Relaxed crystal structures

CePa2O7 (R-3m), relaxed in r2SCAN+rVV10:
{"group": "R-3m", "cell": {"a": 3.855, "c": 31.307}, "sites": [["Ce", "3a", 0, 0, 0], ["Pa", "6c", 0, 0, 0.4334], ["O", "3b", 0, 0, 0.5], ["O", "6c", 0, 0, 0.0737], ["O", "6c", 0, 0, 0.2209], ["O", "6c", 0, 0, 0.3588]]}

CePa2O7 (Immm), relaxed in r2SCAN+rVV10:
{"group": "Immm", "cell": {"a": 3.848, "b": 5.467, "c": 11.303}, "sites": [["Ce", "2a", 0, 0, 0], ["Pa", "4i", 0, 0, 0.3443], ["O", "2d", 0.5, 0, 0.5], ["O", "4h", 0, 0.2733, 0.5], ["O", "8l", 0, 0.2401, 0.1811]]}

Ba2PbCeO6 (P21/c), relaxed in r2SCAN+rVV10:
{"group": "P2_1/n", "cell": {"a": 6.164, "b": 6.114, "c": 8.634, "beta": 89.84}, "sites": [["Ba", "4e", 0.9952, 0.0099, 0.249], ["Pb", "2c", 0, 0.5, 0], ["Ce", "2b", 0.5, 0, 0], ["O", "4e", 0.7399, 0.2658, 0.0356], ["O", "4e", 0.7328, 0.2619, 0.4649], ["O", "4e", 0.0658, 0.4943, 0.247]]}
